Relaxed crystal structures

LiScO2 (I41/amd), relaxed in r2SCANh:
{"group": "I4_1/amd", "origin": 2, "cell": {"a": 4.17, "c": 9.281}, "sites": [["Li", "4a", 0, 0.75, 0.125], ["Sc", "4b", 0, 0.25, 0.375], ["O", "8e", 0, 0.25, 0.1466]]}

LiYO2 (P4/nmm), relaxed in r2SCAN:
{"group": "P4/nmm", "origin": 2, "cell": {"a": 3.328, "c": 8.91}, "sites": [["Li", "2a", 0.75, 0.25, 0], ["Y", "2c", 0.25, 0.25, 0.3359], ["O", "2c", 0.25, 0.25, 0.1097], ["O", "2c", 0.25, 0.25, 0.618]]}

LiInO2 (P4/nmm), relaxed in r2SCAN:
{"group": "P4/nmm", "origin": 2, "cell": {"a": 3.299, "c": 8.362}, "sites": [["Li", "2a", 0.75, 0.25, 0], ["In", "2c", 0.25, 0.25, 0.348], ["O", "2c", 0.25, 0.25, 0.1135], ["O", "2c", 0.25, 0.25, 0.6041]]}

LiScO2 (P4/nmm), relaxed in r2SCAN:
{"group": "P4/nmm", "origin": 2, "cell": {"a": 3.138, "c": 8.435}, "sites": [["Li", "2a", 0.75, 0.25, 0], ["Sc", "2c", 0.25, 0.25, 0.3422], ["O", "2c", 0.25, 0.25, 0.1214], ["O", "2c", 0.25, 0.25, 0.6162]]}

LiGaO2 (P4/nmm), relaxed in r2SCAN:
{"group": "P4/nmm", "origin": 2, "cell": {"a": 3.151, "c": 7.693}, "sites": [["Li", "2a", 0.75, 0.25, 0], ["Ga", "2c", 0.25, 0.25, 0.3567], ["O", "2c", 0.25, 0.25, 0.1295], ["O", "2c", 0.25, 0.25, 0.6012]]}

LiSbSe2 (I41/amd), relaxed in r2SCAN:
{"group": "I4_1/amd", "origin": 2, "cell": {"a": 5.657, "c": 11.537}, "sites": [["Li", "4a", 0, 0.75, 0.125], ["Sb", "4b", 0, 0.25, 0.375], ["Se", "8e", 0, 0.25, 0.127]]}
